Relaxed structures from a DFT study of the aqueous cleavage of the Si-O bond of SiH(OSiH3)2-OSiH3 (a cluster model of hydrogen silsesquioxane) by OH⁻; 3 further explicit waters

They can include metastable forms and fragments. Learned potentials proposed many of the starting structures.

The reactants' complex (17 H, 7 O and 4 Si atoms, charge -1, singlet), relaxed in B3LYP-D4 in a continuum of water:
28
pbc="F F F"
Si 1.09 1.53 -2.897
O 0.025 2.149 -1.805
Si -0.758 2.102 -0.384
O 0.251 1.93 0.872
Si 1.646 1.335 1.518
O -1.871 0.904 -0.371
Si -2.622 -0.193 -1.357
O 0.731 -0.792 -0.753
O 1.935 -3.106 2.52
O -0.154 -2.312 1.195
O -1.802 -0.582 2.264
H 0.518 0.349 -3.58
H 2.373 1.181 -2.249
H 1.332 2.595 -3.901
H -1.461 3.379 -0.214
H 1.416 0.023 2.154
H 2.076 2.302 2.558
H 2.705 1.237 0.489
H -4.075 0.101 -1.347
H -2.394 -1.558 -0.84
H -2.101 -0.074 -2.738
H 1.662 -1.029 -0.852
H 1.711 -3.006 3.456
H 1.098 -2.809 2.016
H -0.646 -3.065 0.839
H 0.39 -1.396 -0.014
H -1.899 0.075 1.557
H -1.175 -1.273 1.862

The products' complex (17 H, 7 O and 4 Si atoms, charge -1, singlet), relaxed in B3LYP-D4 in a continuum of water:
28
pbc="F F F"
Si 2.275 1.417 -0.732
O 2.124 0.145 0.301
Si 1.012 -0.892 0.951
O 0.727 -2.041 -0.204
Si 1.401 -2.747 -1.527
O -1.982 0.337 -0.547
Si -2.011 -0.634 -1.876
O -0.341 -0.158 1.357
O -1.991 -1.135 3.219
O -0.256 2.386 2.171
O -1.435 3.081 -0.287
H 2.233 2.691 0.025
H 1.185 1.409 -1.737
H 3.582 1.302 -1.421
H 1.689 -1.553 2.085
H 0.336 -3.451 -2.276
H 2.03 -1.723 -2.398
H 2.438 -3.725 -1.111
H -0.722 -0.604 -2.615
H -3.08 -0.117 -2.764
H -2.31 -2.045 -1.521
H -1.333 0.117 0.215
H -1.361 -0.771 2.536
H -1.971 -0.488 3.939
H 0.675 2.642 2.241
H -0.241 1.423 1.903
H -0.989 2.974 0.583
H -1.685 2.16 -0.512

An intermediate (17 H, 7 O and 4 Si atoms, charge -1, singlet), relaxed in B3LYP-D4 in a continuum of water:
28
pbc="F F F"
Si 2.889 1.632 -0.22
O 1.657 0.595 -0.544
Si 0.581 -0.217 0.47
O 1.441 0.412 1.917
Si 2.294 -0.317 3.092
O -0.293 -0.838 -0.955
Si -0.194 -0.373 -2.52
O -2.803 1.604 -0.598
O -2.246 -2.602 -0.403
O -0.827 0.598 0.951
O -4.183 -0.746 -1.262
H 2.433 2.856 0.484
H 3.445 2.04 -1.537
H 3.982 0.999 0.56
H 0.835 -1.619 0.901
H 3.281 -1.295 2.553
H 1.419 -1.058 4.045
H 3.042 0.71 3.863
H -1.275 -1.078 -3.26
H 1.097 -0.747 -3.156
H -0.401 1.087 -2.71
H -2.047 1.255 -0.059
H -2.278 -2.707 0.559
H -1.49 -1.978 -0.568
H -2.39 2.043 -1.357
H -0.694 1.089 1.774
H -3.558 -1.44 -0.956
H -3.716 0.096 -1.062
